Relaxed crystal structures

Mg20PdZr9O40 (C2/m), relaxed in r2SCAN:
{"group": "C2/m", "cell": {"a": 10.935, "b": 16.603, "c": 10.265, "beta": 106.3}, "sites": [["Pd", "2a", 0, 0, 0], ["Zr", "4g", 0, 0.1987, 0], ["Zr", "4g", 0, 0.3993, 0], ["Zr", "2c", 0, 0, 0.5], ["Zr", "4h", 0, 0.1997, 0.5], ["Zr", "4h", 0, 0.4006, 0.5], ["Mg", "4i", 0.3527, 0, 0.2361], ["Mg", "8j", 0.3542, 0.1995, 0.2408], ["Mg", "8j", 0.3552, 0.4016, 0.239], ["Mg", "4i", 0.3553, 0, 0.7414], ["Mg", "8j", 0.3539, 0.2, 0.7404], ["Mg", "8j", 0.3576, 0.4015, 0.7451], ["O", "4i", 0.1613, 0, 0.1555], ["O", "8j", 0.1635, 0.2, 0.1613], ["O", "8j", 0.1642, 0.3998, 0.1606], ["O", "4i", 0.1646, 0, 0.6609], ["O", "8j", 0.1629, 0.1994, 0.6633], ["O", "8j", 0.1646, 0.4013, 0.6632], ["O", "4i", 0.4506, 0, 0.105], ["O", "8j", 0.4482, 0.2013, 0.1042], ["O", "8j", 0.4529, 0.4041, 0.1041], ["O", "4i", 0.4471, 0, 0.6035], ["O", "8j", 0.4483, 0.1996, 0.6042], ["O", "8j", 0.4489, 0.4, 0.6052]]}

Mg6PdO8 (Fm-3m), relaxed in r2SCAN:
{"group": "Fm-3m", "cell": {"a": 8.413}, "sites": [["Pd", "4a", 0, 0, 0], ["Mg", "24d", 0, 0.25, 0.25], ["O", "8c", 0.25, 0.25, 0.25], ["O", "24e", 0.238, 0, 0]]}

BiMg16Zr7O32 (P2/m), relaxed in r2SCAN:
{"group": "P2/m", "cell": {"a": 10.934, "b": 13.434, "c": 10.334, "beta": 106.07}, "sites": [["Bi", "1a", 0, 0, 0], ["Bi", "1f", 0, 0.5, 0.5], ["Zr", "1b", 0, 0.5, 0], ["Zr", "1c", 0, 0, 0.5], ["Zr", "2i", 0, 0.252, 0], ["Zr", "2k", 0, 0.2448, 0.5], ["Zr", "2j", 0.5, 0.1245, 0], ["Zr", "2j", 0.5, 0.3746, 0], ["Zr", "2l", 0.5, 0.1263, 0.5], ["Zr", "2l", 0.5, 0.3752, 0.5], ["Mg", "2m", 0.3567, 0, 0.2471], ["Mg", "4o", 0.3558, 0.2516, 0.2414], ["Mg", "2n", 0.356, 0.5, 0.2416], ["Mg", "2m", 0.3555, 0, 0.7403], ["Mg", "4o", 0.3558, 0.251, 0.7411], ["Mg", "2n", 0.3593, 0.5, 0.7432], ["Mg", "4o", 0.8518, 0.1266, 0.2407], ["Mg", "4o", 0.855, 0.3733, 0.2383], ["Mg", "4o", 0.8541, 0.1287, 0.7404], ["Mg", "4o", 0.8541, 0.3767, 0.7448], ["O", "2m", 0.1698, 0, 0.1836], ["O", "4o", 0.167, 0.2528, 0.1609], ["O", "2n", 0.1668, 0.5, 0.1593], ["O", "2m", 0.1612, 0, 0.664], ["O", "4o", 0.1631, 0.251, 0.6606], ["O", "2n", 0.1632, 0.5, 0.6629], ["O", "4o", 0.6618, 0.1252, 0.1636], ["O", "4o", 0.6643, 0.376, 0.1621], ["O", "4o", 0.661, 0.1285, 0.6601], ["O", "4o", 0.6628, 0.3761, 0.6612], ["O", "2m", 0.4473, 0, 0.1033], ["O", "4o", 0.4501, 0.2508, 0.1042], ["O", "2n", 0.4509, 0.5, 0.1053], ["O", "2m", 0.4499, 0, 0.6046], ["O", "4o", 0.4477, 0.2516, 0.6037], ["O", "2n", 0.4482, 0.5, 0.6039], ["O", "4o", 0.9498, 0.1414, 0.1141], ["O", "4o", 0.9515, 0.3787, 0.107], ["O", "4o", 0.9447, 0.126, 0.5989], ["O", "4o", 0.9483, 0.3766, 0.6054]]}

Mg16Zr7SbO32 (P2/m), relaxed in r2SCAN:
{"group": "P2/m", "cell": {"a": 10.932, "b": 13.385, "c": 10.299, "beta": 106.19}, "sites": [["Sb", "1a", 0, 0, 0], ["Sb", "1f", 0, 0.5, 0.5], ["Zr", "1b", 0, 0.5, 0], ["Zr", "1c", 0, 0, 0.5], ["Zr", "2i", 0, 0.2516, 0], ["Zr", "2k", 0, 0.2466, 0.5], ["Zr", "2j", 0.5, 0.1249, 0], ["Zr", "2j", 0.5, 0.3755, 0], ["Zr", "2l", 0.5, 0.1258, 0.5], ["Zr", "2l", 0.5, 0.375, 0.5], ["Mg", "2m", 0.3552, 0, 0.2444], ["Mg", "4o", 0.355, 0.2517, 0.2411], ["Mg", "2n", 0.3557, 0.5, 0.2416], ["Mg", "2m", 0.3551, 0, 0.7403], ["Mg", "4o", 0.3552, 0.2514, 0.741], ["Mg", "2n", 0.356, 0.5, 0.739], ["Mg", "4o", 0.8523, 0.1266, 0.2393], ["Mg", "4o", 0.8557, 0.3758, 0.2407], ["Mg", "4o", 0.8553, 0.128, 0.7422], ["Mg", "4o", 0.8551, 0.3778, 0.7423], ["O", "2m", 0.1668, 0, 0.1765], ["O", "4o", 0.1661, 0.2534, 0.162], ["O", "2n", 0.1669, 0.5, 0.1592], ["O", "2m", 0.1608, 0, 0.6642], ["O", "4o", 0.162, 0.2517, 0.6613], ["O", "2n", 0.1593, 0.5, 0.6526], ["O", "4o", 0.6624, 0.1255, 0.1635], ["O", "4o", 0.665, 0.3771, 0.1632], ["O", "4o", 0.662, 0.1275, 0.661], ["O", "4o", 0.6636, 0.376, 0.6604], ["O", "2m", 0.4478, 0, 0.1036], ["O", "4o", 0.4499, 0.2511, 0.1044], ["O", "2n", 0.4495, 0.5, 0.1046], ["O", "2m", 0.449, 0, 0.6042], ["O", "4o", 0.4477, 0.2512, 0.6039], ["O", "2n", 0.4491, 0.5, 0.6044], ["O", "4o", 0.9507, 0.1386, 0.1121], ["O", "4o", 0.9516, 0.3788, 0.1084], ["O", "4o", 0.9446, 0.1271, 0.599], ["O", "4o", 0.9485, 0.3842, 0.6009]]}

Pb2Mg31Zr15O64 (Pm), relaxed in r2SCAN:
{"group": "Pm", "cell": {"a": 11.065, "b": 13.357, "c": 10.331, "beta": 106.8}, "sites": [["Pb", "1a", 0.3275, 0, 0.1933], ["Pb", "1b", 0.0051, 0.5, 0.5007], ["Zr", "1a", 0.9831, 0, 1.0047], ["Zr", "1a", -0.0001, 0, 0.5055], ["Zr", "1b", -0.0001, 0.5, 0.0008], ["Zr", "2c", -0.0034, 0.2496, 0.0006], ["Zr", "2c", -0.0015, 0.2488, 0.5075], ["Zr", "2c", 0.5186, 0.1263, 0.9929], ["Zr", "2c", 0.5025, 0.3748, 0.0003], ["Zr", "2c", 0.5005, 0.1247, 0.4958], ["Zr", "2c", 0.4983, 0.3752, 0.4981], ["Mg", "2c", 0.3548, 0.2509, 0.2345], ["Mg", "1b", 0.354, 0.5, 0.2363], ["Mg", "1a", 0.3582, 0, 0.7392], ["Mg", "2c", 0.3541, 0.2496, 0.7385], ["Mg", "1b", 0.3585, 0.5, 0.742], ["Mg", "1a", 0.6444, 0, 0.7466], ["Mg", "2c", 0.6469, 0.2515, 0.7541], ["Mg", "1b", 0.6457, 0.5, 0.7594], ["Mg", "1a", 0.6494, 0, 0.2564], ["Mg", "2c", 0.6464, 0.251, 0.2614], ["Mg", "1b", 0.6466, 0.5, 0.2621], ["Mg", "2c", 0.8571, 0.1273, 0.2475], ["Mg", "2c", 0.857, 0.3724, 0.2418], ["Mg", "2c", 0.8535, 0.1246, 0.7396], ["Mg", "2c", 0.8538, 0.3766, 0.74], ["Mg", "2c", 0.151, 0.1229, 0.7712], ["Mg", "2c", 0.1465, 0.3735, 0.7653], ["Mg", "2c", 0.1411, 0.1323, 0.2729], ["Mg", "2c", 0.1465, 0.3745, 0.259], ["O", "1a", 0.1165, 0, 0.1902], ["O", "2c", 0.1619, 0.2483, 0.1619], ["O", "1b", 0.1627, 0.5, 0.1633], ["O", "1a", 0.1658, 0, 0.6671], ["O", "2c", 0.1637, 0.2472, 0.6699], ["O", "1b", 0.1666, 0.5, 0.67], ["O", "1a", 0.8306, 0, 0.8343], ["O", "2c", 0.838, 0.2505, 0.8326], ["O", "1b", 0.8357, 0.5, 0.8387], ["O", "1a", 0.8386, 0, 0.3409], ["O", "2c", 0.8356, 0.2517, 0.3459], ["O", "1b", 0.8402, 0.5, 0.3349], ["O", "2c", 0.6713, 0.1294, 0.1641], ["O", "2c", 0.6649, 0.3761, 0.1644], ["O", "2c", 0.6636, 0.1267, 0.6562], ["O", "2c", 0.6631, 0.3767, 0.6583], ["O", "2c", 0.3449, 0.1243, 0.8412], ["O", "2c", 0.3389, 0.3745, 0.838], ["O", "2c", 0.3306, 0.1301, 0.3422], ["O", "2c", 0.3374, 0.375, 0.3332], ["O", "1a", 0.4873, 0, 0.0946], ["O", "2c", 0.453, 0.2477, 0.1005], ["O", "1b", 0.4497, 0.5, 0.1024], ["O", "1a", 0.4496, 0, 0.5997], ["O", "2c", 0.4497, 0.2502, 0.6033], ["O", "1b", 0.4462, 0.5, 0.6009], ["O", "1a", 0.5595, 0, 0.8838], ["O", "2c", 0.5599, 0.2546, 0.894], ["O", "1b", 0.5513, 0.5, 0.8941], ["O", "1a", 0.554, 0, 0.3941], ["O", "2c", 0.5484, 0.2498, 0.3925], ["O", "1b", 0.5509, 0.5, 0.3952], ["O", "2c", 0.9314, 0.1328, 0.0965], ["O", "2c", 0.9483, 0.3746, 0.1045], ["O", "2c", 0.9488, 0.1227, 0.6087], ["O", "2c", 0.9524, 0.3719, 0.6124], ["O", "2c", 0.0528, 0.1198, 0.9051], ["O", "2c", 0.0525, 0.3758, 0.9], ["O", "2c", 0.0462, 0.1272, 0.4012], ["O", "2c", 0.0541, 0.3669, 0.3945]]}

Mg20Zr9WO40 (C2/m), relaxed in r2SCAN:
{"group": "C2/m", "cell": {"a": 10.923, "b": 16.654, "c": 10.267, "beta": 106.21}, "sites": [["W", "2a", 0, 0, 0], ["Zr", "4g", 0, 0.1998, 0], ["Zr", "4g", 0, 0.3998, 0], ["Zr", "2c", 0, 0, 0.5], ["Zr", "4h", 0, 0.1998, 0.5], ["Zr", "4h", 0, 0.4004, 0.5], ["Mg", "4i", 0.3534, 0, 0.2381], ["Mg", "8j", 0.3547, 0.1997, 0.2411], ["Mg", "8j", 0.3555, 0.4008, 0.239], ["Mg", "4i", 0.3545, 0, 0.7412], ["Mg", "8j", 0.3542, 0.1998, 0.7408], ["Mg", "8j", 0.3563, 0.4005, 0.7431], ["O", "4i", 0.161, 0, 0.1552], ["O", "8j", 0.1639, 0.2001, 0.1617], ["O", "8j", 0.1643, 0.4, 0.161], ["O", "4i", 0.1635, 0, 0.6621], ["O", "8j", 0.1629, 0.1996, 0.6627], ["O", "8j", 0.1645, 0.401, 0.6629], ["O", "4i", 0.4497, 0, 0.1047], ["O", "8j", 0.4487, 0.2001, 0.1046], ["O", "8j", 0.4517, 0.4013, 0.1035], ["O", "4i", 0.4476, 0, 0.6038], ["O", "8j", 0.4484, 0.1997, 0.6041], ["O", "8j", 0.4483, 0.4001, 0.6046]]}

Mg31Pd2Zr15O64 (Pm), relaxed in r2SCAN:
{"group": "Pm", "cell": {"a": 10.934, "b": 13.334, "c": 10.3, "beta": 106.4}, "sites": [["Pd", "1a", 0.3511, 0, 0.2811], ["Pd", "1b", 0.0003, 0.5, 0.4999], ["Zr", "1a", 0.0002, 0, 0.0017], ["Zr", "1a", -0.0016, 0, 0.5011], ["Zr", "1b", -0.0015, 0.5, 0], ["Zr", "2c", -0.0011, 0.2517, -0.0004], ["Zr", "2c", -0.0012, 0.2517, 0.5016], ["Zr", "2c", 0.4999, 0.1237, 0.0001], ["Zr", "2c", 0.5019, 0.3756, -0.0012], ["Zr", "2c", 0.4971, 0.1284, 0.5031], ["Zr", "2c", 0.5014, 0.3756, 0.4986], ["Mg", "2c", 0.3523, 0.2543, 0.2346], ["Mg", "1b", 0.3548, 0.5, 0.2378], ["Mg", "1a", 0.3549, 0, 0.7412], ["Mg", "2c", 0.3548, 0.2515, 0.7424], ["Mg", "1b", 0.3535, 0.5, 0.7362], ["Mg", "1a", 0.6446, 0, 0.7581], ["Mg", "2c", 0.6458, 0.2514, 0.7593], ["Mg", "1b", 0.6447, 0.5, 0.7579], ["Mg", "1a", 0.6396, 0, 0.2532], ["Mg", "2c", 0.6451, 0.251, 0.2584], ["Mg", "1b", 0.6472, 0.5, 0.262], ["Mg", "2c", 0.854, 0.1252, 0.2427], ["Mg", "2c", 0.8579, 0.3767, 0.2459], ["Mg", "2c", 0.8545, 0.1251, 0.7416], ["Mg", "2c", 0.8553, 0.3775, 0.7384], ["Mg", "2c", 0.1455, 0.1254, 0.7606], ["Mg", "2c", 0.1426, 0.3773, 0.7553], ["Mg", "2c", 0.1404, 0.1303, 0.2609], ["Mg", "2c", 0.1454, 0.3782, 0.2622], ["O", "1a", 0.1642, 0, 0.1776], ["O", "2c", 0.1611, 0.2538, 0.1608], ["O", "1b", 0.1633, 0.5, 0.1606], ["O", "1a", 0.1621, 0, 0.6627], ["O", "2c", 0.1628, 0.2503, 0.6624], ["O", "1b", 0.1614, 0.5, 0.6559], ["O", "1a", 0.8379, 0, 0.8411], ["O", "2c", 0.8372, 0.251, 0.8353], ["O", "1b", 0.8355, 0.5, 0.8383], ["O", "1a", 0.8333, 0, 0.3405], ["O", "2c", 0.8364, 0.2506, 0.3398], ["O", "1b", 0.8393, 0.5, 0.344], ["O", "2c", 0.6648, 0.1264, 0.1615], ["O", "2c", 0.6655, 0.3767, 0.1631], ["O", "2c", 0.6632, 0.1251, 0.6618], ["O", "2c", 0.6649, 0.3755, 0.6602], ["O", "2c", 0.3364, 0.1256, 0.8372], ["O", "2c", 0.3353, 0.3773, 0.8372], ["O", "2c", 0.3283, 0.1442, 0.349], ["O", "2c", 0.337, 0.3767, 0.3373], ["O", "1a", 0.4568, 0, 0.098], ["O", "2c", 0.4501, 0.2514, 0.1037], ["O", "1b", 0.4492, 0.5, 0.1034], ["O", "1a", 0.4486, 0, 0.6045], ["O", "2c", 0.4502, 0.2517, 0.6066], ["O", "1b", 0.4506, 0.5, 0.6038], ["O", "1a", 0.5517, 0, 0.892], ["O", "2c", 0.5518, 0.252, 0.8945], ["O", "1b", 0.5533, 0.5, 0.8953], ["O", "1a", 0.5424, 0, 0.3909], ["O", "2c", 0.5538, 0.2497, 0.3976], ["O", "1b", 0.5524, 0.5, 0.3958], ["O", "2c", 0.9501, 0.125, 0.1067], ["O", "2c", 0.9468, 0.3754, 0.104], ["O", "2c", 0.9478, 0.1263, 0.6059], ["O", "2c", 0.953, 0.3806, 0.6041], ["O", "2c", 0.0528, 0.1241, 0.8989], ["O", "2c", 0.0503, 0.3752, 0.8948], ["O", "2c", 0.0484, 0.1263, 0.3976], ["O", "2c", 0.0473, 0.3795, 0.3963]]}

Mg11PdZr6O24 (Cm), relaxed in r2SCAN:
{"group": "Cm", "cell": {"a": 10.906, "b": 10.013, "c": 10.348, "beta": 106.29}, "sites": [["Pd", "2a", 0.3618, 0, 0.2564], ["Zr", "2a", 1.0004, 0, -0.0011], ["Zr", "4b", 0.0006, 0.3331, 0.999], ["Zr", "2a", -0.0004, 0, 0.4994], ["Zr", "4b", -0.0052, 0.3304, 0.5029], ["Mg", "4b", 0.355, 0.3311, 0.2441], ["Mg", "2a", 0.3562, 0, 0.7416], ["Mg", "4b", 0.3544, 0.3337, 0.7414], ["Mg", "2a", 0.6445, 0, 0.7578], ["Mg", "4b", 0.6451, 0.3344, 0.758], ["Mg", "2a", 0.6448, 0, 0.253], ["Mg", "4b", 0.6408, 0.3314, 0.2588], ["O", "2a", 0.1712, 0, 0.1642], ["O", "4b", 0.1652, 0.332, 0.1586], ["O", "2a", 0.1657, 0, 0.6589], ["O", "4b", 0.1631, 0.3335, 0.6616], ["O", "2a", 0.8374, 0, 0.84], ["O", "4b", 0.8369, 0.3327, 0.8374], ["O", "2a", 0.8347, 0, 0.3394], ["O", "4b", 0.8221, 0.3162, 0.3645], ["O", "2a", 0.4535, 0, 0.097], ["O", "4b", 0.4521, 0.3357, 0.1073], ["O", "2a", 0.4508, 0, 0.6057], ["O", "4b", 0.4526, 0.3362, 0.6095], ["O", "2a", 0.5516, 0, 0.8935], ["O", "4b", 0.5527, 0.3351, 0.8963], ["O", "2a", 0.5436, 0, 0.3855], ["O", "4b", 0.5449, 0.3312, 0.3936]]}

Mg16AuZr7O32 (P-1), relaxed in r2SCAN:
{"group": "P-1", "cell": {"a": 10.92, "b": 13.392, "c": 10.291, "alpha": 89.91, "beta": 106.56, "gamma": 89.8}, "sites": [["Au", "1a", 0, 0, 0], ["Au", "1g", 0, 0.5, 0.5], ["Zr", "1c", 0, 0.5, 0], ["Zr", "1b", 0, 0, 0.5], ["Zr", "2i", -0.005, 0.2525, 0.0078], ["Zr", "2i", -0.0014, 0.2457, 0.5076], ["Zr", "2i", 0.5002, 0.1254, 0.0013], ["Zr", "2i", 0.4999, 0.3755, 0.0006], ["Zr", "2i", 0.4983, 0.1241, 0.5019], ["Zr", "2i", 0.4981, 0.3746, 0.5027], ["Mg", "2i", 0.3495, 0.0036, 0.2365], ["Mg", "2i", 0.3546, 0.2516, 0.2433], ["Mg", "2i", 0.3546, 0.7508, 0.2395], ["Mg", "2i", 0.3564, 0.4996, 0.2418], ["Mg", "2i", 0.3558, 0.0012, 0.7398], ["Mg", "2i", 0.3516, 0.2501, 0.7429], ["Mg", "2i", 0.3593, 0.7476, 0.7375], ["Mg", "2i", 0.3562, 0.5007, 0.7386], ["Mg", "2i", 0.8464, 0.1297, 0.2481], ["Mg", "2i", 0.8559, 0.8788, 0.2303], ["Mg", "2i", 0.8571, 0.372, 0.2458], ["Mg", "2i", 0.8574, 0.6221, 0.2381], ["Mg", "2i", 0.8572, 0.1228, 0.7492], ["Mg", "2i", 0.8644, 0.867, 0.7442], ["Mg", "2i", 0.8551, 0.3775, 0.7441], ["Mg", "2i", 0.8558, 0.6208, 0.7414], ["O", "2i", 0.1554, 0.0071, 0.1633], ["O", "2i", 0.1683, 0.256, 0.1603], ["O", "2i", 0.1637, 0.749, 0.1642], ["O", "2i", 0.1678, 0.5003, 0.1596], ["O", "2i", 0.1617, -0.0005, 0.6645], ["O", "2i", 0.1579, 0.2491, 0.6735], ["O", "2i", 0.1682, 0.748, 0.6481], ["O", "2i", 0.1601, 0.5009, 0.6577], ["O", "2i", 0.6587, 0.1263, 0.1686], ["O", "2i", 0.6643, 0.8758, 0.1601], ["O", "2i", 0.6652, 0.3759, 0.1647], ["O", "2i", 0.6647, 0.6224, 0.164], ["O", "2i", 0.6631, 0.1222, 0.6671], ["O", "2i", 0.6663, 0.8743, 0.6611], ["O", "2i", 0.6627, 0.3746, 0.663], ["O", "2i", 0.6652, 0.6235, 0.6578], ["O", "2i", 0.4465, -0.0011, 0.1024], ["O", "2i", 0.4487, 0.2522, 0.1054], ["O", "2i", 0.4494, 0.75, 0.1025], ["O", "2i", 0.4495, 0.4999, 0.1044], ["O", "2i", 0.4469, -0.0016, 0.6023], ["O", "2i", 0.4465, 0.2494, 0.6069], ["O", "2i", 0.4522, 0.7499, 0.6019], ["O", "2i", 0.4497, 0.5018, 0.6044], ["O", "2i", 0.9451, 0.1635, 0.1334], ["O", "2i", 0.9561, 0.8777, 0.0979], ["O", "2i", 0.951, 0.3816, 0.111], ["O", "2i", 0.9534, 0.6226, 0.1064], ["O", "2i", 0.9454, 0.1237, 0.6064], ["O", "2i", 0.9433, 0.8715, 0.5918], ["O", "2i", 0.9527, 0.3842, 0.6057], ["O", "2i", 0.9519, 0.6206, 0.5994]]}

Mg20PdZr9O40 (C2/m), relaxed in PBE0:
{"group": "C2/m", "cell": {"a": 10.972, "b": 16.558, "c": 10.252, "beta": 106.53}, "sites": [["Pd", "2a", 0, 0, 0], ["Zr", "4g", 0, 0.1986, 0], ["Zr", "4g", 0, 0.3994, 0], ["Zr", "2c", 0, 0, 0.5], ["Zr", "4h", 0, 0.1997, 0.5], ["Zr", "4h", 0, 0.4007, 0.5], ["Mg", "4i", 0.3513, 0, 0.2338], ["Mg", "8j", 0.3536, 0.1994, 0.239], ["Mg", "8j", 0.3544, 0.4017, 0.2368], ["Mg", "4i", 0.3544, 0, 0.7391], ["Mg", "8j", 0.353, 0.2001, 0.7383], ["Mg", "8j", 0.3573, 0.4016, 0.7438], ["O", "4i", 0.1595, 0, 0.1549], ["O", "8j", 0.1623, 0.1999, 0.1618], ["O", "8j", 0.1628, 0.3998, 0.1614], ["O", "4i", 0.1633, 0, 0.6618], ["O", "8j", 0.1617, 0.1994, 0.6642], ["O", "8j", 0.1636, 0.4013, 0.6639], ["O", "4i", 0.4492, 0, 0.103], ["O", "8j", 0.4471, 0.2014, 0.1024], ["O", "8j", 0.4522, 0.4047, 0.1023], ["O", "4i", 0.4462, 0, 0.6018], ["O", "8j", 0.4475, 0.1997, 0.6026], ["O", "8j", 0.4478, 0.4001, 0.6035]]}

Mg31Pd2Zr15O64 (P1), relaxed in r2SCAN:
{"group": "P1", "cell": {"a": 10.918, "b": 13.31, "c": 10.286, "alpha": 89.45, "beta": 106.22, "gamma": 90.65}, "sites": [["Pd", "1a", 0.3669, 0.0316, 0.2455], ["Pd", "1a", -0.0005, 0.4998, 0.4999], ["Zr", "1a", 0.0016, 0.0025, 0.9977], ["Zr", "1a", 0.9973, -0.0006, 0.5003], ["Zr", "1a", 0.0002, 0.5022, 0.0013], ["Zr", "1a", 0.0001, 0.2535, 0.0013], ["Zr", "1a", 0.0029, 0.7514, -0.0002], ["Zr", "1a", 0.9959, 0.2512, 0.5012], ["Zr", "1a", 1.001, 0.7486, 0.4982], ["Zr", "1a", 0.4925, 0.1235, 1.004], ["Zr", "1a", 0.5026, 0.8706, 0.9956], ["Zr", "1a", 0.4979, 0.3745, 0.0013], ["Zr", "1a", 0.5001, 0.6222, -0.0003], ["Zr", "1a", 0.4979, 0.1288, 0.5086], ["Zr", "1a", 0.4942, 0.8748, 0.4992], ["Zr", "1a", 0.4991, 0.3774, 0.5018], ["Zr", "1a", 0.5031, 0.6268, 0.498], ["Mg", "1a", 0.352, 0.2488, 0.2471], ["Mg", "1a", 0.3561, 0.7528, 0.2412], ["Mg", "1a", 0.3548, 0.5007, 0.2413], ["Mg", "1a", 0.3542, 0.0002, 0.7412], ["Mg", "1a", 0.352, 0.2508, 0.7436], ["Mg", "1a", 0.355, 0.7474, 0.7384], ["Mg", "1a", 0.353, 0.4996, 0.7365], ["Mg", "1a", 0.6443, -0.0003, 0.7611], ["Mg", "1a", 0.6441, 0.2525, 0.7645], ["Mg", "1a", 0.6467, 0.7498, 0.7562], ["Mg", "1a", 0.6453, 0.5015, 0.7593], ["Mg", "1a", 0.6445, -0.004, 0.2538], ["Mg", "1a", 0.641, 0.2491, 0.2597], ["Mg", "1a", 0.6471, 0.7481, 0.2565], ["Mg", "1a", 0.6472, 0.4988, 0.2628], ["Mg", "1a", 0.8511, 0.1256, 0.2415], ["Mg", "1a", 0.8582, 0.8752, 0.2405], ["Mg", "1a", 0.8559, 0.3764, 0.246], ["Mg", "1a", 0.8587, 0.623, 0.2448], ["Mg", "1a", 0.8532, 0.1284, 0.7435], ["Mg", "1a", 0.8545, 0.8766, 0.7401], ["Mg", "1a", 0.8543, 0.3795, 0.7406], ["Mg", "1a", 0.8571, 0.6249, 0.7398], ["Mg", "1a", 0.1421, 0.1245, 0.7578], ["Mg", "1a", 0.1466, 0.8731, 0.7578], ["Mg", "1a", 0.1408, 0.3764, 0.7544], ["Mg", "1a", 0.1423, 0.6224, 0.7534], ["Mg", "1a", 0.135, 0.1276, 0.2598], ["Mg", "1a", 0.1503, 0.8794, 0.2595], ["Mg", "1a", 0.1442, 0.3784, 0.2632], ["Mg", "1a", 0.1474, 0.6252, 0.2615], ["O", "1a", 0.1731, 0.0094, 0.159], ["O", "1a", 0.1617, 0.2525, 0.1659], ["O", "1a", 0.1651, 0.752, 0.1614], ["O", "1a", 0.164, 0.5017, 0.1624], ["O", "1a", 0.1618, 0, 0.6609], ["O", "1a", 0.161, 0.2501, 0.6608], ["O", "1a", 0.1643, 0.7494, 0.6589], ["O", "1a", 0.161, 0.4997, 0.6551], ["O", "1a", 0.8378, 0.0013, 0.8398], ["O", "1a", 0.8358, 0.2532, 0.8399], ["O", "1a", 0.8386, 0.7505, 0.8375], ["O", "1a", 0.8362, 0.5017, 0.8406], ["O", "1a", 0.8335, -0.0015, 0.3385], ["O", "1a", 0.832, 0.2495, 0.34], ["O", "1a", 0.8381, 0.7491, 0.3372], ["O", "1a", 0.8384, 0.4995, 0.344], ["O", "1a", 0.6592, 0.1243, 0.1613], ["O", "1a", 0.6679, 0.8728, 0.1571], ["O", "1a", 0.6631, 0.3756, 0.1635], ["O", "1a", 0.6656, 0.6222, 0.162], ["O", "1a", 0.662, 0.1276, 0.667], ["O", "1a", 0.6646, 0.8774, 0.6614], ["O", "1a", 0.664, 0.3767, 0.6623], ["O", "1a", 0.6672, 0.6255, 0.659], ["O", "1a", 0.3324, 0.1239, 0.8392], ["O", "1a", 0.338, 0.8722, 0.8341], ["O", "1a", 0.3335, 0.3761, 0.8376], ["O", "1a", 0.3352, 0.6221, 0.8364], ["O", "1a", 0.3166, 0.131, 0.3708], ["O", "1a", 0.3297, 0.8625, 0.3597], ["O", "1a", 0.3347, 0.3761, 0.3418], ["O", "1a", 0.3385, 0.6255, 0.3382], ["O", "1a", 0.4478, -0.0133, 0.1006], ["O", "1a", 0.4451, 0.2506, 0.1071], ["O", "1a", 0.4506, 0.7465, 0.1039], ["O", "1a", 0.447, 0.4983, 0.1042], ["O", "1a", 0.4519, -0.0009, 0.6077], ["O", "1a", 0.4503, 0.2529, 0.6111], ["O", "1a", 0.4545, 0.7482, 0.6072], ["O", "1a", 0.4506, 0.5016, 0.6046], ["O", "1a", 0.5495, 0.0021, 0.8968], ["O", "1a", 0.5476, 0.2488, 0.8993], ["O", "1a", 0.5534, 0.7465, 0.8939], ["O", "1a", 0.5519, 0.4989, 0.896], ["O", "1a", 0.5456, 0.0126, 0.3857], ["O", "1a", 0.5443, 0.2501, 0.395], ["O", "1a", 0.5535, 0.7541, 0.3939], ["O", "1a", 0.5513, 0.5009, 0.3956], ["O", "1a", 0.9492, 0.1242, 0.1068], ["O", "1a", 0.9561, 0.879, 0.1067], ["O", "1a", 0.9479, 0.3761, 0.106], ["O", "1a", 0.9501, 0.6267, 0.1049], ["O", "1a", 0.9457, 0.1245, 0.6062], ["O", "1a", 0.9481, 0.8712, 0.6035], ["O", "1a", 0.9513, 0.3794, 0.6052], ["O", "1a", 0.9539, 0.6195, 0.6037], ["O", "1a", 0.0501, 0.1299, 0.8955], ["O", "1a", 0.0533, 0.8785, 0.8948], ["O", "1a", 0.0512, 0.3778, 0.8963], ["O", "1a", 0.0523, 0.6276, 0.8948], ["O", "1a", 0.043, 0.1274, 0.3959], ["O", "1a", 0.0501, 0.8771, 0.3939], ["O", "1a", 0.0447, 0.3796, 0.3964], ["O", "1a", 0.0478, 0.6205, 0.3952]]}
